Relaxed crystal structures

Li2TiO3 (C2/m), relaxed in PBE:
{"group": "C2/m", "cell": {"a": 5.106, "b": 8.804, "c": 5.131, "beta": 109.9}, "sites": [["Ti", "4g", 0, 0.1677, 0], ["Li", "2b", 0, 0.5, 0], ["Li", "2c", 0, 0, 0.5], ["Li", "4h", 0, 0.6606, 0.5], ["O", "4i", 0.2198, 0, 0.2317], ["O", "8j", 0.2552, 0.3216, 0.226]]}

Li2TiO3 (C2/c), relaxed in r2SCAN:
{"group": "C2/c", "cell": {"a": 5.155, "b": 8.563, "c": 5.037, "beta": 112.13}, "sites": [["Ti", "4e", 0, 0.0893, 0.25], ["Li", "4e", 0, 0.4193, 0.25], ["Li", "4e", 0, 0.7434, 0.25], ["O", "4d", 0.25, 0.25, 0.5], ["O", "8f", 0.2772, 0.5741, 0.4877]]}
